Relaxed point defects in HfO2 (P21/c)

Each is one defect in a periodic cell, named by the atoms that it adds and removes. Nearby atoms may have rearranged, and its site needn't be the most stable one. Unless it was free, the lattice is the bulk crystal's, which may come from another functional.

One O vacancy (Hf24O47, charge -2, atomic moments summing to 1.4 μB), loosely relaxed in r2SCAN:
71
Lattice="5.9795 -5.1809 -5.2321 5.9795 5.1809 -5.2321 3.3849 0 10.4436" pbc="T T T"
O 8.461 0.847 -7.015
Hf 10.214 -0.212 -6.753
Hf 7.326 -2.823 -6.335
Hf 7.309 2.372 -6.288
O 9.047 -1.739 -6.053
O 10.807 1.264 -5.349
O 6.25 -1.26 -5.115
O 11.366 -1.246 -5.125
O 6.208 3.935 -5.106
O 8.117 -3.487 -4.477
O 8.016 1.758 -4.383
Hf 9.787 -2.375 -4.173
Hf 9.75 2.811 -4.162
Hf 4.722 -2.371 -4.055
Hf 6.851 0.162 -3.685
Hf 11.992 0.247 -3.728
O 8.63 -0.859 -3.449
O 5.228 -3.956 -2.732
O 10.428 1.343 -2.737
O 5.286 1.36 -2.729
O 10.929 -1.335 -2.508
O 5.796 3.833 -2.498
O 7.608 -4.315 -1.82
O 2.491 0.873 -1.848
O 7.623 0.855 -1.804
O 12.74 0.878 -1.82
Hf 4.28 -0.284 -1.59
Hf 9.346 -0.22 -1.546
Hf 14.462 -0.21 -1.54
Hf 6.361 -2.745 -1.201
Hf 6.439 2.357 -1.108
O 2.993 -1.708 -0.769
O 8.157 -1.709 -0.84
O 8.168 3.45 -0.815
O 4.911 1.258 -0.118
O 9.991 1.255 -0.13
O 10.473 -1.255 0.101
O 5.376 -1.246 0.081
O 7.166 -3.451 0.784
O 7.201 1.72 0.801
O 12.295 1.718 0.812
Hf 8.872 -2.378 1.044
Hf 8.909 2.813 1.079
Hf 6.005 0.218 1.503
Hf 11.13 0.221 1.52
Hf 0.904 0.269 1.537
O 2.617 -0.857 1.817
O 7.725 -0.87 1.792
O 12.828 -0.891 1.794
O 7.73 4.317 1.795
O 9.527 -3.848 2.466
O 4.447 1.337 2.486
O 9.553 1.336 2.478
O 4.934 -1.329 2.721
O 10.033 -1.341 2.713
O 10.038 3.844 2.724
O 6.76 0.877 3.398
Hf 3.336 -0.212 3.686
Hf 8.473 -0.233 3.7
Hf 5.586 2.372 4.126
Hf 5.603 -2.795 4.158
O 7.302 -1.707 4.419
O 7.297 3.467 4.404
O 9.15 -3.924 5.09
O 9.107 1.244 5.097
O 4.01 1.261 5.092
O 4.493 -1.255 5.339
O 6.33 1.722 6.002
Hf 8.056 2.812 6.312
Hf 5.168 0.227 6.754
O 6.869 -0.864 6.998

One O vacancy (Hf24O47, charge -4), loosely relaxed in r2SCAN:
71
Lattice="5.9795 -5.1809 -5.2321 5.9795 5.1809 -5.2321 3.3849 0 10.4436" pbc="T T T"
O 8.44 0.828 -6.989
Hf 10.224 -0.211 -6.732
Hf 7.332 -2.822 -6.336
Hf 7.314 2.382 -6.261
O 9.07 -1.762 -6.065
O 10.786 1.268 -5.328
O 6.302 -1.254 -5.163
O 11.395 -1.239 -5.125
O 6.193 3.951 -5.102
O 8.179 -3.496 -4.511
O 8 1.798 -4.35
Hf 9.804 -2.379 -4.187
Hf 9.737 2.831 -4.168
Hf 4.799 -2.353 -3.956
Hf 6.87 -4.828 -3.661
Hf 6.841 0.119 -3.682
Hf 11.99 0.267 -3.725
O 8.668 -0.845 -3.466
O 5.141 -4.052 -2.734
O 5.255 1.39 -2.707
O 10.434 1.357 -2.724
O 10.946 -1.333 -2.503
O 5.81 3.829 -2.492
O 2.474 0.865 -1.853
O 7.604 -4.315 -1.793
O 7.619 0.84 -1.798
O 12.742 0.88 -1.804
Hf 4.316 -0.315 -1.652
Hf 9.351 -0.221 -1.552
Hf 14.475 -0.201 -1.525
Hf 6.308 -2.71 -1.283
Hf 6.436 2.352 -1.119
O 8.155 -1.699 -0.847
O 8.177 3.44 -0.819
O 2.968 -1.701 -0.749
O 4.941 1.265 -0.109
O 9.989 1.255 -0.125
O 5.389 -1.235 0.076
O 10.477 -1.249 0.095
O 7.172 -3.458 0.811
O 7.217 1.718 0.804
O 12.293 1.715 0.824
Hf 8.858 -2.378 1.028
Hf 8.911 2.817 1.085
Hf 6.002 0.218 1.495
Hf 11.14 0.228 1.527
O 7.728 -0.865 1.788
O 12.81 -0.917 1.804
O 2.637 -0.819 1.822
O 7.729 4.316 1.802
O 9.506 -3.844 2.466
O 4.459 1.344 2.494
O 9.554 1.339 2.478
O 4.949 -1.32 2.728
O 10.032 -1.347 2.695
O 10.034 3.844 2.73
O 6.774 0.89 3.392
Hf 3.325 -0.208 3.68
Hf 8.485 -0.241 3.708
Hf 5.595 2.371 4.129
Hf 5.626 -2.784 4.187
O 7.305 -1.687 4.419
O 7.293 3.48 4.407
O 9.166 -3.911 5.088
O 9.103 1.242 5.104
O 4.013 1.27 5.088
O 4.486 -1.254 5.342
O 6.341 1.72 5.992
Hf 8.071 2.82 6.325
Hf 5.178 0.231 6.768
O 6.837 -0.865 6.985

One O vacancy (Hf24O47, charge -3, atomic moments summing to 0.7 μB), loosely relaxed in r2SCAN:
71
Lattice="5.9795 -5.1809 -5.2321 5.9795 5.1809 -5.2321 3.3849 0 10.4436" pbc="T T T"
O 8.438 0.832 -6.998
Hf 10.214 -0.216 -6.734
Hf 7.33 -2.824 -6.338
Hf 7.301 2.375 -6.276
O 9.056 -1.758 -6.065
O 10.801 1.272 -5.339
O 6.267 -1.247 -5.149
O 11.385 -1.244 -5.126
O 6.2 3.949 -5.106
O 8.164 -3.498 -4.511
O 8.009 1.753 -4.371
Hf 9.794 -2.379 -4.186
Hf 9.74 2.818 -4.156
Hf 4.778 -2.366 -4.002
Hf 6.859 -4.833 -3.664
Hf 6.85 0.129 -3.676
Hf 11.993 0.257 -3.731
O 8.658 -0.848 -3.465
O 5.135 -4.016 -2.715
O 5.284 1.348 -2.732
O 10.431 1.349 -2.729
O 10.939 -1.334 -2.504
O 5.789 3.815 -2.494
O 2.491 0.865 -1.859
O 7.594 -4.316 -1.794
O 7.627 0.849 -1.803
O 12.743 0.879 -1.816
Hf 4.283 -0.309 -1.601
Hf 9.35 -0.223 -1.548
Hf 14.471 -0.206 -1.532
Hf 6.33 -2.71 -1.269
Hf 6.439 2.351 -1.115
O 2.975 -1.7 -0.756
O 8.153 -1.703 -0.845
O 8.17 3.442 -0.818
O 4.924 1.253 -0.124
O 9.992 1.252 -0.128
O 10.473 -1.254 0.098
O 5.374 -1.246 0.085
O 7.167 -3.452 0.786
O 7.206 1.717 0.802
O 12.305 1.713 0.818
Hf 8.861 -2.382 1.034
Hf 8.908 2.813 1.079
Hf 6.002 0.216 1.501
Hf 11.136 0.224 1.524
O 7.722 -0.87 1.79
O 12.812 -0.91 1.799
O 2.618 -0.839 1.819
O 7.731 4.313 1.798
O 9.522 -3.851 2.458
O 4.45 1.339 2.489
O 9.547 1.339 2.478
O 4.94 -1.328 2.726
O 10.029 -1.346 2.701
O 10.042 3.844 2.723
O 6.763 0.882 3.396
Hf 3.324 -0.209 3.676
Hf 8.477 -0.236 3.702
Hf 5.589 2.374 4.125
Hf 5.617 -2.793 4.173
O 7.308 -1.704 4.424
O 7.294 3.473 4.406
O 9.148 -3.906 5.082
O 9.105 1.247 5.1
O 4.011 1.263 5.087
O 4.49 -1.257 5.339
O 6.333 1.723 5.998
Hf 8.064 2.82 6.318
Hf 5.176 0.227 6.749
O 6.87 -0.858 6.982

One O vacancy (Hf24O47, charge -1, atomic moments summing to 0.7 μB), loosely relaxed in r2SCAN:
71
Lattice="5.9795 -5.1809 -5.2321 5.9795 5.1809 -5.2321 3.3849 0 10.4436" pbc="T T T"
O 8.482 0.87 -7.034
Hf 10.209 -0.211 -6.764
Hf 7.322 -2.828 -6.33
Hf 7.307 2.378 -6.304
O 9.036 -1.721 -6.048
O 10.821 1.263 -5.361
O 6.223 -1.272 -5.07
O 11.349 -1.246 -5.126
O 6.208 3.921 -5.107
O 8.083 -3.476 -4.454
O 8.035 1.739 -4.408
Hf 9.785 -2.378 -4.165
Hf 9.764 2.809 -4.159
Hf 4.668 -2.37 -4.074
Hf 6.873 0.194 -3.705
Hf 11.991 0.236 -3.724
O 8.605 -0.877 -3.435
O 5.336 -3.891 -2.753
O 5.318 1.328 -2.746
O 10.422 1.339 -2.745
O 10.916 -1.332 -2.511
O 5.787 3.829 -2.501
O 7.615 -4.299 -1.824
O 2.508 0.872 -1.835
O 7.636 0.877 -1.817
O 12.733 0.876 -1.82
Hf 4.281 -0.308 -1.581
Hf 9.339 -0.219 -1.54
Hf 14.454 -0.211 -1.543
Hf 6.379 -2.751 -1.153
Hf 6.442 2.356 -1.101
O 2.988 -1.693 -0.764
O 8.155 -1.702 -0.819
O 8.159 3.462 -0.811
O 4.892 1.252 -0.123
O 9.987 1.258 -0.132
O 10.473 -1.253 0.109
O 5.378 -1.249 0.099
O 7.155 -3.435 0.791
O 7.194 1.724 0.799
O 12.288 1.728 0.807
Hf 8.877 -2.371 1.06
Hf 8.906 2.813 1.077
Hf 0.918 0.224 1.517
Hf 6.007 0.225 1.51
Hf 11.119 0.222 1.517
O 2.618 -0.874 1.822
O 7.728 -0.861 1.799
O 12.839 -0.868 1.79
O 7.729 4.32 1.794
O 9.535 -3.842 2.474
O 4.44 1.337 2.489
O 9.553 1.338 2.48
O 4.93 -1.328 2.72
O 10.034 -1.334 2.733
O 10.041 3.851 2.719
O 6.755 0.881 3.405
Hf 3.342 -0.208 3.696
Hf 8.461 -0.226 3.701
Hf 5.586 -2.798 4.141
Hf 5.578 2.378 4.129
O 7.29 -1.71 4.416
O 7.296 3.466 4.407
O 9.138 -3.93 5.092
O 9.114 1.249 5.093
O 4.005 1.264 5.099
O 4.492 -1.252 5.338
O 6.318 1.734 6.012
Hf 8.043 2.806 6.307
Hf 5.155 0.231 6.751
O 6.881 -0.835 6.982

One O vacancy (Hf48O95, charge +1, atomic moments summing to 0.5 μB), relaxed in r2SCAN:
143
Lattice="-4.2497 10.3618 -5.2184 -4.2497 -10.3618 -5.2184 -6.8444 0 10.4574" pbc="T T T"
Hf -7.623 0.172 -8.969
O -9.009 1.343 -7.885
O -8.672 -1.323 -7.706
O -6.855 -4.291 -7.024
Hf -10.258 -0.227 -6.72
Hf -8.036 -2.802 -6.295
Hf -8.106 2.456 -6.257
O -6.315 3.402 -6.073
O -6.347 -1.642 -6.001
O -4.502 -9.113 -5.331
O -4.494 -3.919 -5.333
O -4.496 1.242 -5.343
O -9.626 1.264 -5.319
O -4.492 6.433 -5.335
O -9.13 -1.256 -5.089
O -7.265 1.651 -4.497
O -7.288 -3.457 -4.419
O -7.299 6.903 -4.402
Hf -5.569 -7.544 -4.126
Hf -10.698 -2.373 -4.115
Hf -5.582 -2.364 -4.121
Hf -5.574 2.791 -4.141
Hf -5.586 7.979 -4.129
Hf -8.476 -4.956 -3.692
Hf -3.359 -4.955 -3.688
Hf -8.474 0.209 -3.684
Hf -3.352 0.22 -3.685
Hf -8.472 5.404 -3.671
Hf -3.359 5.397 -3.69
O -6.759 -6.047 -3.41
O -11.875 -0.873 -3.388
O -6.765 -0.884 -3.384
O -6.764 4.284 -3.422
O -10.044 -3.843 -2.713
O -4.929 -3.831 -2.717
O -10.041 1.334 -2.71
O -4.926 1.339 -2.726
O -4.925 6.519 -2.721
O -4.467 -6.485 -2.484
O -9.559 -1.33 -2.473
O -4.442 -1.326 -2.487
O -9.558 3.848 -2.481
O -4.44 3.849 -2.488
O -7.736 -4.293 -1.803
O -2.622 -4.321 -1.79
O -12.85 0.872 -1.775
O -7.714 0.896 -1.817
O -2.615 0.876 -1.804
O -7.721 6.053 -1.801
Hf -6.036 -5.374 -1.522
Hf -11.128 -0.211 -1.503
Hf -6.011 -0.214 -1.511
Hf -6.006 4.96 -1.518
Hf -8.91 -2.797 -1.064
Hf -3.795 -2.804 -1.077
Hf -8.903 2.378 -1.071
Hf -3.783 2.381 -1.076
Hf -8.906 7.553 -1.071
O -7.186 -6.89 -0.784
O -12.318 -1.701 -0.763
O -7.193 -1.707 -0.78
O -2.074 -1.724 -0.8
O -7.187 3.469 -0.789
O -2.066 3.468 -0.787
O -7.186 8.646 -0.792
O -10.483 -3.913 -0.095
O -5.36 -3.932 -0.1
O -10.471 1.26 -0.096
O -5.341 1.26 -0.105
O -10.471 6.436 -0.099
O -5.355 6.439 -0.112
O -9.989 -6.432 0.135
O -4.863 -6.45 0.123
O -9.999 -1.251 0.145
O -4.871 -1.257 0.13
O -9.991 3.923 0.135
O -4.871 3.927 0.126
O -8.167 -8.642 0.823
O -8.16 -3.462 0.82
O -13.283 -3.45 0.832
O -8.149 1.716 0.812
O -3.021 1.716 0.817
O -8.159 6.898 0.816
O -13.289 1.713 0.871
Hf -6.465 -7.559 1.112
Hf -11.569 -2.37 1.108
Hf -6.444 -2.37 1.102
Hf -11.564 2.805 1.112
Hf -6.437 2.812 1.099
Hf -9.339 -4.961 1.541
Hf -9.323 0.227 1.534
Hf -4.213 0.219 1.536
Hf -9.334 5.394 1.54
O -7.625 -6.053 1.828
O -7.617 -0.869 1.825
O -2.48 -0.856 1.816
O -12.734 4.321 1.819
O -7.618 4.307 1.824
O -12.745 -0.836 1.885
O -10.903 -3.842 2.514
O -5.791 -3.845 2.511
O -10.914 1.322 2.519
O -5.778 1.336 2.507
O -10.907 6.507 2.512
O -5.299 -1.331 2.742
O -10.423 3.839 2.744
O -5.302 3.852 2.74
O -10.424 9.022 2.744
O -10.424 -6.516 2.752
O -10.414 -1.342 2.754
O -8.591 -4.322 3.437
O -8.594 0.87 3.431
O -3.452 0.889 3.419
O -8.589 6.054 3.431
Hf -11.99 -5.393 3.717
Hf -6.874 -5.404 3.718
Hf -11.899 -0.256 3.732
Hf -6.871 -0.215 3.712
Hf -11.992 4.961 3.707
Hf -6.872 4.966 3.711
Hf -4.653 2.376 4.147
Hf -9.768 7.543 4.146
Hf -9.774 -7.984 4.161
Hf -9.749 -2.828 4.162
Hf -9.762 2.378 4.153
O -8.055 -6.912 4.441
O -8.045 -1.723 4.433
O -8.053 3.465 4.436
O -6.223 1.259 5.118
O -10.858 9.097 5.345
O -10.853 -6.437 5.368
O -10.84 -1.265 5.357
O -5.736 -1.256 5.353
O -10.874 3.918 5.356
O -9.022 -3.461 6.049
O -9.033 1.727 6.045
Hf -7.301 -2.376 6.323
Hf -7.308 2.81 6.325
Hf -5.091 0.216 6.764
O -8.485 -0.871 7.042
O -8.487 4.313 7.048
O -6.659 1.334 7.733
Hf -7.75 -0.219 8.922

One O vacancy (Hf24O47, charge +2), loosely relaxed in HSE06:
71
Lattice="5.9795 -5.1809 -5.2321 5.9795 5.1809 -5.2321 3.3849 0 10.4436" pbc="T T T"
O 8.535 0.914 -7.065
Hf 10.201 -0.233 -6.745
Hf 7.284 -2.782 -6.31
Hf 7.309 2.364 -6.339
O 9.01 -1.713 -6.019
O 10.781 1.308 -5.325
O 6.191 3.903 -5.167
O 6.22 -1.263 -5.096
O 11.323 -1.241 -5.141
O 8.036 -3.485 -4.379
O 8.003 1.77 -4.408
Hf 9.742 -2.374 -4.148
Hf 9.696 2.807 -4.113
Hf 6.859 0.229 -3.697
Hf 11.97 0.202 -3.737
O 8.579 -0.849 -3.436
O 10.414 1.321 -2.737
O 5.294 1.363 -2.73
O 5.659 -3.857 -2.612
O 5.73 -1.273 -2.485
O 10.886 -1.344 -2.52
O 5.825 3.878 -2.524
O 12.771 0.912 -1.916
O 2.476 0.903 -1.816
O 7.621 0.889 -1.815
Hf 9.326 -0.215 -1.557
Hf 14.43 -0.23 -1.594
Hf 4.169 -0.153 -1.528
Hf 6.454 2.399 -1.101
Hf 6.292 -2.614 -0.983
O 8.143 -1.808 -0.896
O 8.154 3.575 -0.788
O 3.003 -1.652 -0.731
O 10.026 1.242 -0.128
O 4.89 1.283 -0.117
O 10.425 -1.286 0.103
O 5.321 -1.234 0.14
O 7.239 -3.611 0.583
O 7.219 1.715 0.76
O 12.375 1.658 0.777
Hf 8.895 -2.411 1.045
Hf 8.913 2.807 1.077
Hf 0.844 0.128 1.372
Hf 11.128 0.199 1.516
Hf 6.045 0.265 1.514
O 7.696 -0.933 1.778
O 12.861 -0.875 1.826
O 7.695 4.263 1.812
O 2.57 -0.771 1.959
O 9.545 -3.845 2.461
O 4.421 1.304 2.506
O 9.574 1.32 2.474
O 4.959 -1.376 2.736
O 10.032 -1.331 2.722
O 10.029 3.842 2.699
O 6.76 0.882 3.377
Hf 3.581 -0.324 3.741
Hf 8.471 -0.222 3.677
Hf 5.578 2.388 4.127
Hf 5.629 -2.866 4.153
O 7.257 3.49 4.427
O 7.304 -1.707 4.455
O 9.111 -3.936 5.087
O 4.014 1.211 5.083
O 9.127 1.248 5.079
O 4.546 -1.298 5.341
O 6.31 1.712 6.005
Hf 8.049 -2.348 6.3
Hf 8.008 2.79 6.289
Hf 5.146 0.217 6.757
O 6.835 -0.891 7.057

One O vacancy (Hf24O47), loosely relaxed in HSE06:
71
Lattice="5.9795 -5.1809 -5.2321 5.9795 5.1809 -5.2321 3.3849 0 10.4436" pbc="T T T"
O 8.497 0.885 -7.05
Hf 10.201 -0.227 -6.753
Hf 7.305 -2.81 -6.319
Hf 7.307 2.377 -6.312
O 9.016 -1.717 -6.026
O 10.862 1.259 -5.366
O 6.216 -1.256 -5.112
O 11.32 -1.263 -5.111
O 6.21 3.916 -5.107
O 8.04 -3.461 -4.422
O 8.047 1.73 -4.427
Hf 9.769 2.819 -4.15
Hf 9.755 -2.375 -4.139
Hf 6.875 0.219 -3.704
Hf 11.992 0.216 -3.725
O 8.593 -0.858 -3.428
O 10.429 1.334 -2.752
O 5.367 -3.84 -2.724
O 5.311 1.33 -2.738
O 5.787 -1.334 -2.496
O 10.898 -1.332 -2.503
O 5.774 3.838 -2.493
O 12.744 0.898 -1.854
O 2.508 0.876 -1.815
O 7.623 0.878 -1.819
Hf 4.226 -0.221 -1.527
Hf 9.334 -0.214 -1.544
Hf 14.442 -0.215 -1.545
Hf 6.473 -2.846 -1.127
Hf 6.441 2.375 -1.09
O 8.175 -1.752 -0.846
O 3.034 -1.704 -0.785
O 8.139 3.499 -0.799
O 4.877 1.261 -0.124
O 9.997 1.261 -0.137
O 5.347 -1.251 0.119
O 10.461 -1.254 0.111
O 7.212 -3.5 0.732
O 7.194 1.71 0.782
O 12.317 1.705 0.774
Hf 8.907 -2.381 1.061
Hf 8.9 2.814 1.075
Hf 0.907 0.219 1.537
Hf 6.01 0.22 1.516
Hf 11.13 0.221 1.517
O 2.604 -0.851 1.836
O 7.717 -0.893 1.796
O 12.839 -0.874 1.807
O 7.715 4.296 1.816
O 9.563 -3.847 2.471
O 4.447 1.332 2.489
O 9.564 1.334 2.477
O 4.902 -1.329 2.73
O 10.032 -1.334 2.721
O 10.028 3.851 2.727
O 6.764 0.884 3.392
Hf 3.34 -0.205 3.691
Hf 8.468 -0.217 3.681
Hf 5.578 -2.804 4.134
Hf 5.579 2.372 4.131
O 7.284 -1.7 4.426
O 7.28 3.478 4.427
O 9.117 -3.916 5.084
O 4.011 1.255 5.09
O 9.13 1.252 5.09
O 4.486 -1.261 5.351
O 6.323 1.711 6.01
Hf 8.046 -2.369 6.294
Hf 8.034 2.81 6.302
Hf 5.15 0.213 6.748
O 6.856 -0.887 7.042

One O vacancy (Hf24O47, charge -1, atomic moments summing to 0.7 μB), relaxed in HSE06:
71
Lattice="5.9795 -5.1809 -5.2321 5.9795 5.1809 -5.2321 3.3849 0 10.4436" pbc="T T T"
O 8.51 0.904 -7.05
Hf 10.274 -0.192 -6.746
Hf 7.331 -2.806 -6.331
Hf 7.312 2.374 -6.304
O 9.033 -1.7 -6.03
O 10.768 1.296 -5.303
O 6.223 -1.252 -5.12
O 11.332 -1.292 -5.105
O 6.197 3.925 -5.114
O 8.061 -3.48 -4.471
O 8.026 1.744 -4.409
Hf 9.75 -2.368 -4.148
Hf 9.772 2.822 -4.142
Hf 6.871 0.213 -3.699
Hf 11.989 0.222 -3.749
O 8.587 -0.862 -3.421
O 5.313 -3.854 -2.762
O 5.306 1.314 -2.743
O 10.426 1.339 -2.732
O 5.772 -1.352 -2.508
O 10.897 -1.33 -2.505
O 5.78 3.802 -2.516
O 12.745 0.9 -1.859
O 2.522 0.882 -1.834
O 7.616 0.865 -1.814
Hf 4.237 -0.238 -1.526
Hf 9.334 -0.225 -1.535
Hf 14.444 -0.209 -1.548
Hf 6.485 -2.937 -1.128
Hf 6.438 2.367 -1.093
O 8.194 -1.753 -0.828
O 3.016 -1.685 -0.771
O 8.151 3.473 -0.802
O 4.878 1.262 -0.131
O 9.996 1.256 -0.126
O 10.484 -1.252 0.114
O 5.326 -1.228 0.132
O 7.213 -3.483 0.761
O 7.196 1.705 0.785
O 12.318 1.707 0.765
Hf 8.907 -2.367 1.054
Hf 8.902 2.809 1.077
Hf 0.904 0.237 1.544
Hf 6.003 0.217 1.513
Hf 11.151 0.222 1.532
O 7.715 -0.886 1.805
O 12.847 -0.877 1.807
O 7.719 4.299 1.805
O 2.588 -0.833 1.854
O 9.571 -3.846 2.465
O 4.455 1.335 2.483
O 9.566 1.334 2.483
O 4.898 -1.324 2.737
O 10.035 -1.328 2.716
O 10.027 3.85 2.73
O 6.766 0.887 3.395
Hf 3.319 -0.196 3.691
Hf 8.469 -0.217 3.679
Hf 5.572 -2.81 4.134
Hf 5.576 2.374 4.125
O 7.28 -1.694 4.422
O 7.28 3.478 4.418
O 9.122 -3.901 5.07
O 4.009 1.259 5.086
O 9.125 1.251 5.089
O 4.484 -1.263 5.359
O 6.322 1.706 6.002
Hf 8.054 -2.365 6.291
Hf 8.036 2.813 6.301
Hf 5.153 0.212 6.747
O 6.845 -0.899 7.042

One O vacancy (Hf24O47, charge -2), loosely relaxed in HSE06:
71
Lattice="5.9795 -5.1809 -5.2321 5.9795 5.1809 -5.2321 3.3849 0 10.4436" pbc="T T T"
O 8.512 0.913 -7.045
Hf 10.326 -0.179 -6.736
Hf 7.348 -2.814 -6.332
Hf 7.313 2.379 -6.298
O 9.037 -1.692 -6.034
O 10.734 1.315 -5.279
O 11.33 -1.332 -5.094
O 6.232 -1.247 -5.124
O 6.185 3.93 -5.126
O 8.09 -3.516 -4.535
O 8.017 1.754 -4.398
Hf 9.728 -2.378 -4.148
Hf 9.772 2.829 -4.13
Hf 11.994 0.218 -3.786
Hf 6.872 0.214 -3.697
Hf 6.87 -4.919 -3.62
O 8.58 -0.862 -3.419
O 5.242 -3.847 -2.767
O 5.301 1.297 -2.75
O 10.426 1.341 -2.727
O 5.766 -1.353 -2.508
O 10.895 -1.329 -2.504
O 5.772 3.758 -2.535
O 2.535 0.884 -1.859
O 12.749 0.905 -1.869
O 7.615 0.858 -1.812
Hf 4.241 -0.248 -1.524
Hf 9.339 -0.226 -1.536
Hf 14.448 -0.202 -1.543
Hf 6.497 -2.976 -1.137
Hf 6.433 2.359 -1.092
O 3.007 -1.674 -0.761
O 8.205 -1.741 -0.818
O 8.16 3.438 -0.799
O 4.881 1.251 -0.135
O 9.998 1.254 -0.122
O 5.312 -1.219 0.146
O 10.499 -1.245 0.113
O 7.218 -3.462 0.77
O 7.198 1.697 0.792
O 12.314 1.713 0.757
Hf 8.909 -2.358 1.049
Hf 8.904 2.804 1.076
Hf 6 0.212 1.518
Hf 11.169 0.225 1.545
O 7.717 -0.882 1.812
O 12.851 -0.878 1.8
O 7.729 4.304 1.794
O 2.568 -0.828 1.877
O 9.575 -3.846 2.464
O 4.478 1.336 2.48
O 9.566 1.336 2.486
O 4.89 -1.318 2.744
O 10.038 -1.325 2.71
O 10.03 3.853 2.73
O 6.773 0.887 3.402
Hf 3.273 -0.172 3.696
Hf 8.473 -0.217 3.675
Hf 5.57 -2.808 4.129
Hf 5.576 2.375 4.119
O 7.28 -1.689 4.419
O 7.277 3.478 4.404
O 9.117 -3.886 5.072
O 9.126 1.249 5.087
O 4.007 1.273 5.089
O 4.483 -1.262 5.367
O 6.324 1.704 5.993
Hf 8.066 -2.367 6.29
Hf 8.041 2.817 6.293
Hf 5.157 0.211 6.741
O 6.841 -0.907 7.04
